Relaxed structures from a DFT study of perovskite BaZrO3; (001) film at +2% biaxial strain

They can include metastable forms, forms that only their symmetry keeps from distorting, and reference structures, such as a clean host or a free molecule. Many lattices were held, and may come from another functional. Learned potentials proposed many of the starting structures, and made any amorphous part.

A crystal, started in the perovskite structure (BaZrO3), loosely relaxed in PBEsol while clamped as a (001) film:
{"group": "C2/m", "cell": {"a": 8.523, "b": 8.263, "c": 6.027, "beta": 135.0}, "sites": [["Ba", "4i", 0.2494, 0.5, 0.9995], ["O", "4g", 0, 0.2334, 0], ["O", "4h", 0, 0.235, 0.5], ["O", "4i", 0.2172, 0.5, 0.4653], ["Zr", "4f", 0.25, 0.25, 0.5]]}

A crystal, started in the perovskite structure (BaZrO3), relaxed in PBEsol while clamped as a (001) film:
{"group": "Fmmm", "cell": {"a": 8.262, "b": 8.523, "c": 8.523}, "sites": [["Ba", "8i", 0, 0, 0.2488], ["O", "8f", 0.25, 0.25, 0.25], ["O", "8g", 0.2277, 0, 0.5], ["O", "8h", 0, 0.2261, 0], ["Zr", "8e", 0.25, 0.25, 0]]}

A crystal, started in the perovskite structure (BaZrO3), relaxed in r2SCAN+rVV10 while clamped as a (001) film:
{"group": "Fmmm", "cell": {"a": 8.299, "b": 8.556, "c": 8.556}, "sites": [["Ba", "8i", 0, 0, 0.2493], ["O", "8f", 0.25, 0.25, 0.25], ["O", "8g", 0.2372, 0, 0.5], ["O", "8h", 0, 0.2362, 0], ["Zr", "8e", 0.25, 0.25, 0]]}

A crystal, started in the perovskite structure (BaZrO3), relaxed in LDA while clamped as a (001) film:
{"group": "Fmmm", "cell": {"a": 8.194, "b": 8.457, "c": 8.457}, "sites": [["Ba", "8i", 0, 0, 0.2486], ["O", "8f", 0.25, 0.25, 0.25], ["O", "8g", 0.2242, 0, 0.5], ["O", "8h", 0, 0.2221, 0], ["Zr", "8e", 0.25, 0.25, 0]]}
